Relaxed surfaces of Ba4InZnNb2O12 (P4/mmm)

Miller indices refer to the conventional cell with roughly a = 5.8 Å, c = 8.2 Å. A slab's termination, or an adsorbate's site, needn't be the most stable one. Unless it was free, the lattice is the bulk crystal's, which may come from another functional.

A (102) slab (16 Ba, 4 In, 8 Nb, 48 O and 4 Zn atoms, net moment 1.8 μB), relaxed in r2SCAN with the first 30 atoms held:
80
Lattice="5.8294 0 0 0 14.2795 0 0 0 29.2633" pbc="T T F"
Ba 2.915 10.735 12.109
O 0 10.759 12.143
O 1.515 5.997 12.883
O 4.315 5.997 12.883
O 1.412 13.053 12.942
O 4.417 13.053 12.942
Ba 0 1.166 13.722
O 2.915 8.297 13.71
O 2.915 1.224 13.804
In 0 4.76 13.757
Ba 0 8.355 13.792
Nb 0 11.9 13.757
O 1.515 3.524 14.632
O 4.315 3.524 14.632
O 1.412 10.747 14.573
O 4.417 10.747 14.573
Nb 2.915 2.381 15.44
Zn 2.915 9.52 15.44
O 0 13.042 15.372
Ba 2.915 13.066 15.405
O 0 5.999 15.509
Ba 2.915 5.975 15.475
O 1.515 1.238 16.249
O 4.315 1.238 16.249
O 1.412 8.294 16.308
O 4.417 8.294 16.308
In 0 0.001 17.123
O 2.915 3.538 17.076
Nb 0 7.141 17.123
Ba 0 10.686 17.088
O 2.92 12.949 7.447
Ba 2.909 1.155 8.756
O 5.762 7.964 8.823
Ba 2.954 8.259 8.839
O 0.009 1.001 8.905
Nb 2.918 11.879 8.878
O 1.482 10.731 9.256
O 4.381 10.773 9.273
O 1.398 3.467 9.444
O 4.43 3.458 9.436
Zn 2.917 4.509 9.351
O 2.924 6.134 10.247
Nb 5.829 2.28 10.28
In 0.005 9.471 10.295
O 2.902 13.1 10.268
Ba 0.004 5.877 10.418
Ba 5.827 13.207 10.604
O 1.433 1.24 11.206
O 4.397 1.233 11.199
O 1.56 8.34 11.262
O 4.269 8.352 11.278
O 5.825 3.545 11.97
Zn 2.913 0.037 12.179
Ba 2.914 3.384 12.19
Nb 2.916 7.194 12.176
Ba 0.002 3.663 17.059
O 2.936 10.756 17.279
O 1.357 5.961 17.938
O 4.415 5.987 17.945
O 1.512 13.058 17.992
O 4.363 13.054 18.033
Ba 2.913 8.396 18.638
Ba 2.923 1.16 18.721
Zn 2.916 4.793 18.73
O 5.819 8.287 18.776
Nb 2.913 11.955 18.917
O 0.046 1.134 19.054
O 1.466 10.843 19.733
O 4.398 3.444 19.758
O 1.455 3.509 19.802
O 4.35 10.823 19.781
O 3.157 6.161 20.181
O 2.908 13.274 20.287
Nb 0.017 2.534 20.376
Ba 0.055 6.071 20.475
In 0.002 9.583 20.468
Ba 0.003 13.094 20.487
O 5.828 1.104 21.827
O 0.235 8.144 21.77
O 5.807 2.448 22.352

A (102) slab (16 Ba, 4 In, 8 Nb, 48 O and 4 Zn atoms, net moment 1.8 μB), relaxed in r2SCAN with the first 32 atoms held:
80
Lattice="5.8294 0 0 0 14.2795 0 0 0 30.037" pbc="T T F"
Ba 0 1.166 12.879
In 0 4.76 12.914
O 2.915 8.297 12.867
Ba 0 8.355 12.949
Nb 0 11.9 12.914
O 2.915 1.224 12.961
O 1.412 10.747 13.729
O 4.417 10.747 13.729
O 1.515 3.524 13.788
O 4.315 3.524 13.788
O 0 13.042 14.528
Nb 2.915 2.381 14.597
Ba 2.915 5.975 14.632
Zn 2.915 9.52 14.597
Ba 2.915 13.066 14.562
O 0 5.999 14.665
O 1.515 1.238 15.405
O 4.315 1.238 15.405
O 1.412 8.294 15.464
O 4.417 8.294 15.464
O 2.915 3.538 16.233
Ba 0 10.686 16.245
In 0 0.001 16.28
Ba 0 3.595 16.315
Nb 0 7.141 16.28
O 2.915 10.744 16.327
O 1.412 5.988 17.095
O 4.417 5.988 17.095
O 1.515 13.044 17.154
O 4.315 13.044 17.154
O 0 8.282 17.894
Ba 2.915 8.306 17.928
O 0 0.968 8.03
Ba 2.915 1.281 8.065
O 1.41 3.368 8.771
O 4.419 3.368 8.771
Nb 0 2.315 9.38
Ba 0 5.619 9.5
O 2.915 13.113 9.451
O 2.915 6.041 9.609
In 0 9.393 9.663
Ba 0 13.233 9.7
O 1.455 1.086 10.412
O 4.375 1.086 10.412
O 1.54 8.396 10.434
O 4.289 8.396 10.434
Nb 2.915 7.04 11.141
O 0 10.848 11.115
Ba 2.915 3.449 11.163
O 0 3.474 11.16
Zn 2.915 14.27 11.309
Ba 2.915 10.709 11.42
O 1.474 6.021 11.968
O 4.355 6.021 11.968
O 1.42 13.011 12.103
O 4.409 13.011 12.103
Ba 2.915 1.34 17.844
Zn 2.915 4.697 17.862
Nb 2.915 11.859 17.957
O 0 1.2 18.097
O 1.461 10.769 18.788
O 4.368 10.769 18.788
O 1.437 3.551 18.86
O 4.392 3.551 18.86
Ba 0 5.849 19.51
Ba 0 13.217 19.508
In 0 9.498 19.606
O 2.915 13.052 19.602
Nb 0 2.491 19.788
O 2.915 6.059 19.805
O 1.394 1.311 20.621
O 4.435 1.311 20.621
Zn 2.915 0.26 20.701
O 1.435 8.326 20.654
O 4.394 8.326 20.654
O 0 3.76 21.157
Nb 2.915 7.295 21.158
Ba 2.915 3.676 21.333
O 2.166 6.132 22.606
O 3.663 6.132 22.606

A (211) slab (20 Ba, 5 In, 10 Nb, 60 O and 5 Zn atoms, net moment 2.7 μB), relaxed in r2SCAN with the first 32 atoms held:
100
Lattice="10.0975 0 0 -3.3667 11.1627 0 0 0 28.2239" pbc="T T F"
Nb 8.415 2.537 12.263
Nb 6.731 8.118 12.263
Ba 5.014 1.543 12.871
O -0.047 1.55 12.867
O -0.874 4.243 12.86
O 4.181 4.305 12.942
O -1.752 7.145 12.859
Ba 3.4 7.082 12.897
O -2.551 9.839 12.865
O 2.491 9.884 12.957
Zn 1.683 0.507 13.506
In 0 6.088 13.506
O 2.551 2.338 14.146
O 7.606 2.293 14.054
Ba 6.697 5.095 14.114
O 5.916 7.872 14.069
O 0.047 10.627 14.144
Ba 5.083 10.634 14.14
O 1.752 5.032 14.152
O 0.874 7.934 14.151
Nb 3.366 4.059 14.748
Nb 1.683 9.64 14.748
O 5.858 0.184 15.345
O 4.981 3.085 15.345
O 0.816 0.245 15.428
Ba 0.035 3.023 15.383
O -0.874 5.825 15.443
O 4.181 5.78 15.351
Ba -1.718 8.646 15.357
O 3.319 8.654 15.353
In 6.732 2.029 15.991
Zn 5.049 7.611 15.991
O 4.406 1.357 8.081
O 2.74 6.897 8.09
Ba 1.836 9.674 8.059
Ba 3.541 4.113 8.189
In 0.086 3.064 8.53
O 0.084 7.495 8.933
O 4.115 10.361 9.003
O -0.74 10.462 8.995
O 1.755 2.002 9.058
O 0.992 4.816 9.065
Zn -1.292 8.703 9.093
O 5.873 4.82 9.181
Ba 6.624 2.029 9.322
Ba 4.97 7.556 9.319
Nb 3.38 1.017 9.668
Nb 1.699 6.592 9.672
O 9.169 2.77 10.334
O 7.444 8.334 10.304
O 4.945 0.026 10.414
O 4.134 2.741 10.406
O 3.293 5.614 10.423
O 2.389 8.313 10.402
Ba 0.054 0.007 10.525
Ba 8.357 5.571 10.479
In 3.39 10.153 10.978
Zn 5.052 4.573 11.079
O 2.499 0.739 11.491
O 0.781 6.328 11.489
O 7.622 0.842 11.634
O 6.805 3.511 11.638
O 5.939 6.407 11.641
O 5.122 9.077 11.633
Ba 1.768 3.521 11.697
Ba 0.059 9.233 11.812
Ba 3.185 1.008 16.443
O 2.565 3.831 16.538
Ba 1.609 6.521 16.509
O 8.452 0.977 16.634
O 7.579 3.852 16.648
O 0.904 9.39 16.574
O 6.737 6.586 16.684
O 5.898 9.407 16.676
Nb 10.084 0.01 17.355
Nb 8.4 5.565 17.368
Ba 5.072 4.643 17.719
Ba 3.462 10.101 17.721
O 0.752 1.76 17.869
O -0.089 4.534 17.872
O -0.935 7.339 17.928
O -1.768 10.122 17.93
O 5.927 1.767 18.103
O 4.141 7.347 18.244
Zn 1.659 3.54 18.263
In 0.004 9.14 18.43
O 7.435 5.264 18.947
O 5.733 10.893 18.939
Ba 6.668 8.084 18.955
O 3.393 2.587 19.094
Ba 8.474 2.568 19.055
O 2.509 5.259 19.181
O 0.925 10.892 19.234
O 1.664 8.142 19.328
Nb 4.738 1.485 19.583
Nb 2.997 6.923 19.692
O 6.271 2.134 20.771
O 4.623 7.235 20.925
O 5.155 1.695 21.529
O 3.467 6.981 21.667

A (001) slab (8 Ba, 2 In, 4 Nb, 24 O and 2 Zn atoms, net moment 1.5 μB), relaxed in r2SCAN with the first 20 atoms held:
40
Lattice="5.8294 0 0 0 5.8294 0 0 0 30.2858" pbc="T T F"
O 0 0 11.996
Ba 2.915 0 12.037
Ba 0 2.915 12.037
O 2.915 2.915 12.137
In 0 0 14.141
O 1.515 1.515 14.141
O 4.315 1.515 14.141
Nb 2.915 2.915 14.141
O 1.515 4.315 14.141
O 4.315 4.315 14.141
O 2.915 2.915 16.145
Ba 2.915 0 16.245
Ba 0 2.915 16.245
O 0 0 16.286
Nb 0 0 18.263
O 1.412 1.412 18.263
O 4.417 1.412 18.263
Zn 2.915 2.915 18.263
O 1.412 4.417 18.263
O 4.417 4.417 18.263
O 2.915 2.915 7.706
O 0 0 8.005
Ba 2.915 0 8.154
Ba 0 2.915 8.154
O 1.423 1.423 9.946
O 4.407 1.423 9.946
O 1.423 4.407 9.946
O 4.407 4.407 9.946
Nb 0 0 9.967
Zn 2.915 2.915 10.156
O 0 0 20.276
Ba 2.915 0 20.272
Ba 0 2.915 20.272
O 2.915 2.915 20.402
Nb 2.915 2.915 22.25
In 0 0 22.407
O 1.529 1.529 22.434
O 4.301 1.529 22.434
O 1.529 4.301 22.434
O 4.301 4.301 22.434
